Relaxed crystal structures

BaAlF5 (P212121), relaxed in HSE06:
{"group": "P2_12_12_1", "cell": {"a": 5.048, "b": 5.612, "c": 13.781}, "sites": [["Ba", "4a", 0.2342, 0.1629, 0.3462], ["Al", "4a", 0.196, 0.1585, 0.0866], ["F", "4a", 0.0316, 0.83, 0.4961], ["F", "4a", 0.0845, 0.8941, 0.0291], ["F", "4a", 0.0688, 0.648, 0.3256], ["F", "4a", 0.107, 0.0115, 0.6695], ["F", "4a", 0.2025, 0.5688, 0.6398]]}

BaZrF6 (Cmme), relaxed in HSE06:
{"group": "Cmme", "cell": {"a": 7.673, "b": 11.381, "c": 5.554}, "sites": [["Ba", "4g", 0, 0.25, 0.4448], ["Zr", "4a", 0.25, 0, 0], ["F", "8m", 0, 0.0706, 0.1483], ["F", "16o", 0.307, 0.1244, 0.2494]]}

BaZrF6 (Cmme), relaxed in PBEsol:
{"group": "Cmme", "cell": {"a": 7.608, "b": 11.347, "c": 5.491}, "sites": [["Ba", "4g", 0, 0.25, 0.4429], ["Zr", "4a", 0.25, 0, 0], ["F", "8m", 0, 0.0693, 0.1525], ["F", "16o", 0.3073, 0.1259, 0.2509]]}

CsBaF3 (Pnma), relaxed in HSE06:
{"group": "Pnma", "cell": {"a": 7.141, "b": 9.958, "c": 7.027}, "sites": [["Cs", "4c", 0.0378, 0.25, 0.987], ["Ba", "4b", 0, 0, 0.5], ["F", "4c", 0.4624, 0.25, 0.094], ["F", "8d", 0.2853, 0.0525, 0.7134]]}

BaCa2F6 (P-3m1), relaxed in HSE06:
{"group": "P-3m1", "cell": {"a": 4.068, "c": 9.859}, "sites": [["Ba", "1a", 0, 0, 0], ["Ca", "2d", "1/3", "2/3", 0.3474], ["F", "2d", "1/3", "2/3", 0.1086], ["F", "2c", 0, 0, 0.2747], ["F", "2d", "1/3", "2/3", 0.5799]]}

BaZrF6 (Fm-3m), relaxed in HSE06:
{"group": "Fm-3m", "cell": {"a": 9.222}, "sites": [["Zr", "4a", 0, 0, 0], ["Ba", "4b", 0.5, 0.5, 0.5], ["F", "24e", 0.2181, 0, 0]]}

BaThF6 (P-6m2), relaxed in HSE06:
{"group": "P-6m2", "cell": {"a": 4.233, "c": 7.805}, "sites": [["Ba", "1c", "1/3", "2/3", 0], ["Th", "1f", "2/3", "1/3", 0.5], ["F", "1a", 0, 0, 0], ["F", "1b", 0, 0, 0.5], ["F", "2h", "1/3", "2/3", 0.3536], ["F", "2i", "2/3", "1/3", 0.2193]]}

Cs2BaF4 (Pbca), relaxed in HSE06:
{"group": "Pbca", "cell": {"a": 7.098, "b": 7.15, "c": 15.081}, "sites": [["Cs", "8c", 0.0072, 0.0418, 0.344], ["Ba", "4a", 0, 0, 0], ["F", "8c", 0.2091, 0.2902, 0.0305], ["F", "8c", 0.9112, 0.9552, 0.1637]]}

FrBaF3 (Pnma), relaxed in HSE06:
{"group": "Pnma", "cell": {"a": 7.17, "b": 10.053, "c": 7.111}, "sites": [["Fr", "4c", 0.0301, 0.25, 0.9902], ["Ba", "4b", 0, 0, 0.5], ["F", "4c", 0.4714, 0.25, 0.0809], ["F", "8d", 0.2814, 0.0449, 0.718]]}

BaSr2F6 (P-3m1), relaxed in HSE06:
{"group": "P-3m1", "cell": {"a": 4.208, "c": 10.291}, "sites": [["Ba", "1a", 0, 0, 0], ["Sr", "2d", "1/3", "2/3", 0.3406], ["F", "2d", "1/3", "2/3", 0.096], ["F", "2c", 0, 0, 0.2631], ["F", "2d", "1/3", "2/3", 0.5818]]}

Cs2BaF4 (Pbam), relaxed in HSE06:
{"group": "Pbam", "cell": {"a": 7.203, "b": 12.378, "c": 4.144}, "sites": [["Ba", "2a", 0, 0, 0], ["Cs", "4h", 0.0537, 0.3223, 0.5], ["F", "4h", 0.2124, 0.0408, 0.5], ["F", "4g", 0.356, 0.3109, 0]]}

Cs2BaF4 (I-42d), relaxed in HSE06:
{"group": "I-42d", "cell": {"a": 8.405, "c": 8.855}, "sites": [["Ba", "4a", 0, 0, 0], ["Cs", "8d", 0.6054, 0.25, 0.125], ["F", "16e", 0.0635, 0.8079, 0.2768]]}
